Relaxed structures: Pm-3m RbAu(110) on P63mc CdS(11-20)

6 cells of RbAu(110) on 3 of CdS(11-20), with [1-11] along [1-100]; the film is strained by +2.5% and +2.3% in the plane and −1.1% along its normal. The learned potential PET-MAD placed the film on the substrate, for up to three pairs of terminations. DFT then relaxed up to 6 Å on each side of the interface, with the rest of the substrate held and the rest of the film rigid, and the same atoms of each slab alone.

The interface (48 Au, 54 Cd, 48 Rb and 54 S atoms), relaxed in r2SCAN+rVV10:
204
Lattice="0 7.1867 0 -20.2823 0 0 0 0 53.76" pbc="T T F"
S -19.54 2.268 7.427
S -12.779 2.268 7.427
S -6.018 2.268 7.427
S -16.159 4.918 7.432
S -9.399 4.918 7.432
S -2.638 4.918 7.432
Cd -17.235 2.802 8.046
Cd -10.474 2.802 8.046
Cd -3.713 2.802 8.046
Cd -13.854 4.382 8.046
Cd -7.093 4.382 8.046
Cd -0.332 4.382 8.046
Cd -13.53 1.165 9.549
Cd -6.769 1.165 9.549
Cd -0.008 1.165 9.549
S -16.096 1.238 9.649
S -9.335 1.238 9.649
S -2.574 1.238 9.649
S -19.477 5.948 9.649
S -12.716 5.948 9.649
S -5.955 5.948 9.649
Cd -16.911 6.02 9.552
Cd -10.15 6.02 9.552
Cd -3.39 6.02 9.552
S -19.473 2.373 11.67
Cd -16.926 2.417 11.742
S -12.713 2.373 11.67
Cd -10.165 2.417 11.742
S -5.952 2.373 11.67
Cd -3.404 2.417 11.742
S -16.093 4.813 11.672
Cd -13.544 4.767 11.742
S -9.332 4.813 11.672
Cd -6.784 4.767 11.742
S -2.571 4.813 11.672
Cd -0.023 4.767 11.742
Cd -20.28 1.198 13.768
S -16.059 1.198 13.768
Cd -13.519 1.198 13.768
S -9.299 1.198 13.768
Cd -6.758 1.198 13.768
S -2.538 1.198 13.768
S -19.44 5.989 13.768
Cd -16.899 5.989 13.768
S -12.679 5.989 13.768
Cd -10.138 5.989 13.768
S -5.918 5.989 13.768
Cd -3.378 5.989 13.768
S -19.44 2.396 15.842
Cd -16.899 2.396 15.842
S -12.679 2.396 15.842
Cd -10.138 2.396 15.842
S -5.918 2.396 15.842
Cd -3.378 2.396 15.842
Cd -20.28 4.791 15.842
S -16.059 4.791 15.842
Cd -13.519 4.791 15.842
S -9.299 4.791 15.842
Cd -6.758 4.791 15.842
S -2.538 4.791 15.842
Cd -20.28 1.198 17.917
S -16.059 1.198 17.917
Cd -13.519 1.198 17.917
S -9.299 1.198 17.917
Cd -6.758 1.198 17.917
S -2.538 1.198 17.917
S -19.44 5.989 17.917
Cd -16.899 5.989 17.917
S -12.679 5.989 17.917
Cd -10.138 5.989 17.917
S -5.918 5.989 17.917
Cd -3.378 5.989 17.917
Cd -6.768 4.716 19.921
S -2.507 4.653 19.878
S -5.96 2.315 20.021
Cd -3.429 2.308 19.994
S -19.364 2.35 19.952
S -12.686 2.431 19.961
Cd -20.244 4.731 19.991
S -16.037 4.747 19.952
Cd -13.491 4.843 20.031
S -9.307 4.766 19.956
Cd -16.816 2.328 20.073
Cd -10.141 2.347 20.063
S -2.514 0.916 21.898
Cd -20.254 1.045 21.904
Cd -6.881 0.981 21.987
Cd -3.395 5.732 21.968
S -5.934 5.811 22.046
Cd -16.973 5.877 22.006
Cd -10.073 6.05 21.962
Cd -13.521 1.307 22.073
S -12.654 6.084 22.108
S -16.068 1.071 22.166
S -19.515 5.818 22.176
S -9.376 1.322 22.261
Cd -6.858 4.181 23.741
Cd -3.442 2.102 23.864
S -19.589 2.154 24.019
S -12.534 2.585 23.999
S -2.742 4.509 24.034
S -16.212 4.583 24.003
Cd -13.767 4.764 23.984
S -5.927 1.952 24.099
Cd -0.246 4.459 24.118
S -9.128 5.117 24.104
Cd -17.106 2.248 24.192
Cd -10.009 2.801 24.507
Rb -11.391 6.933 25.203
Rb -7.218 7.01 26.211
Au -3.668 0.659 26.326
Rb -0.424 0.821 26.538
Au -7.453 3.433 26.522
Rb -17.536 5.532 26.579
Rb -13.95 2.388 26.72
Au -14.126 5.727 26.653
Rb -4.085 4.143 26.775
Au -17.358 1.676 26.901
Au -0.527 4.38 26.897
Au -9.85 1.986 27.076
Au -1.717 2.913 29.063
Au -15.271 4.876 29.126
Au -18.59 0.4 29.199
Au -8.93 0.525 29.232
Au -11.635 2.244 29.218
Rb -5.369 1.642 29.284
Rb -11.932 5.922 29.294
Rb -1.885 6.4 29.42
Rb -18.697 3.825 29.502
Rb -8.544 4.094 29.486
Rb -15.313 1.198 29.578
Au -5.186 5.367 29.591
Au -13.694 0.217 32.207
Au -3.553 0.217 32.207
Rb -10.313 1.414 32.207
Rb -0.172 1.414 32.207
Au -17.074 2.612 32.207
Au -6.933 2.612 32.207
Rb -13.694 3.81 32.207
Rb -3.553 3.81 32.207
Au -10.313 5.008 32.207
Au -0.172 5.008 32.207
Rb -17.074 6.206 32.207
Rb -6.933 6.206 32.207
Au -18.764 0.217 35.036
Au -8.623 0.217 35.036
Rb -15.384 1.414 35.036
Rb -5.243 1.414 35.036
Au -12.004 2.612 35.036
Au -1.863 2.612 35.036
Rb -18.764 3.81 35.036
Rb -8.623 3.81 35.036
Au -15.384 5.008 35.036
Au -5.243 5.008 35.036
Rb -12.004 6.206 35.036
Rb -1.863 6.206 35.036
Au -13.694 0.217 37.865
Au -3.553 0.217 37.865
Rb -10.313 1.414 37.865
Rb -0.172 1.414 37.865
Au -17.074 2.612 37.865
Au -6.933 2.612 37.865
Rb -13.694 3.81 37.865
Rb -3.553 3.81 37.865
Au -10.313 5.008 37.865
Au -0.172 5.008 37.865
Rb -17.074 6.206 37.865
Rb -6.933 6.206 37.865
Au -18.764 0.217 40.694
Au -8.623 0.217 40.694
Rb -15.384 1.414 40.694
Rb -5.243 1.414 40.694
Au -12.004 2.612 40.694
Au -1.863 2.612 40.694
Rb -18.764 3.81 40.694
Rb -8.623 3.81 40.694
Au -15.384 5.008 40.694
Au -5.243 5.008 40.694
Rb -12.004 6.206 40.694
Rb -1.863 6.206 40.694
Au -13.688 0.227 43.542
Au -3.547 0.227 43.542
Rb -10.31 1.42 43.476
Rb -0.169 1.42 43.476
Au -17.069 2.623 43.542
Au -6.927 2.623 43.542
Rb -13.69 3.815 43.476
Rb -3.549 3.815 43.476
Au -10.308 5.018 43.542
Au -0.167 5.018 43.542
Rb -17.07 6.211 43.476
Rb -6.929 6.211 43.476
Au -18.759 0.228 46.192
Au -8.618 0.228 46.192
Au -11.998 2.624 46.192
Au -1.857 2.624 46.192
Au -15.379 5.019 46.192
Au -5.237 5.019 46.192
Rb -15.377 1.421 46.362
Rb -5.236 1.421 46.362
Rb -18.758 3.817 46.362
Rb -8.617 3.817 46.362
Rb -11.997 6.213 46.362
Rb -1.856 6.213 46.362

The strained slab of Pm-3m RbAu(110) alone (48 Au and 48 Rb atoms), relaxed in r2SCAN+rVV10:
96
Lattice="0 7.1867 0 -20.2823 0 0 0 0 33.6" pbc="T T F"
Rb -10.272 1.319 6.892
Rb -0.134 1.316 6.888
Rb -13.661 3.719 6.888
Rb -3.51 3.717 6.893
Rb -17.032 6.105 6.894
Rb -6.896 6.106 6.888
Au -0.133 4.911 7.049
Au -13.66 0.127 7.052
Au -3.518 0.126 7.059
Au -17.038 2.515 7.057
Au -6.896 2.517 7.053
Au -10.276 4.913 7.058
Au -18.736 0.111 9.711
Au -8.591 0.111 9.711
Au -11.975 2.518 9.708
Au -1.833 2.504 9.711
Au -15.355 4.901 9.715
Au -5.211 4.912 9.712
Rb -15.352 1.307 9.774
Rb -5.21 1.32 9.773
Rb -18.74 3.701 9.771
Rb -8.594 3.696 9.774
Rb -11.972 6.109 9.771
Rb -1.83 6.094 9.768
Au -13.666 0.109 12.558
Au -3.524 0.109 12.558
Rb -10.285 1.307 12.558
Rb -0.144 1.307 12.558
Au -17.046 2.505 12.558
Au -6.905 2.505 12.558
Rb -13.666 3.703 12.558
Rb -3.524 3.703 12.558
Au -10.285 4.9 12.558
Au -0.144 4.9 12.558
Rb -17.046 6.098 12.558
Rb -6.905 6.098 12.558
Au -18.736 0.109 15.386
Au -8.595 0.109 15.386
Rb -15.356 1.307 15.386
Rb -5.215 1.307 15.386
Au -11.975 2.505 15.386
Au -1.834 2.505 15.386
Rb -18.736 3.703 15.386
Rb -8.595 3.703 15.386
Au -15.356 4.9 15.386
Au -5.215 4.9 15.386
Rb -11.975 6.098 15.386
Rb -1.834 6.098 15.386
Au -13.666 0.109 18.215
Au -3.524 0.109 18.215
Rb -10.285 1.307 18.215
Rb -0.144 1.307 18.215
Au -17.046 2.505 18.215
Au -6.905 2.505 18.215
Rb -13.666 3.703 18.215
Rb -3.524 3.703 18.215
Au -10.285 4.9 18.215
Au -0.144 4.9 18.215
Rb -17.046 6.098 18.215
Rb -6.905 6.098 18.215
Au -18.736 0.109 21.044
Au -8.595 0.109 21.044
Rb -15.356 1.307 21.044
Rb -5.215 1.307 21.044
Au -11.975 2.505 21.044
Au -1.834 2.505 21.044
Rb -18.736 3.703 21.044
Rb -8.595 3.703 21.044
Au -15.356 4.9 21.044
Au -5.215 4.9 21.044
Rb -11.975 6.098 21.044
Rb -1.834 6.098 21.044
Rb -10.281 1.312 23.827
Rb -0.14 1.312 23.827
Rb -13.662 3.708 23.827
Rb -3.521 3.708 23.827
Rb -17.042 6.104 23.827
Rb -6.901 6.104 23.827
Au -13.66 0.12 23.893
Au -3.519 0.12 23.893
Au -17.04 2.515 23.893
Au -6.899 2.515 23.893
Au -10.28 4.911 23.893
Au -0.138 4.911 23.893
Au -18.731 0.121 26.543
Au -8.589 0.121 26.543
Au -11.97 2.516 26.543
Au -1.829 2.516 26.543
Au -15.35 4.912 26.543
Au -5.209 4.912 26.543
Rb -15.349 1.314 26.712
Rb -5.208 1.314 26.712
Rb -18.729 3.709 26.712
Rb -8.588 3.709 26.712
Rb -11.969 6.105 26.712
Rb -1.827 6.105 26.712
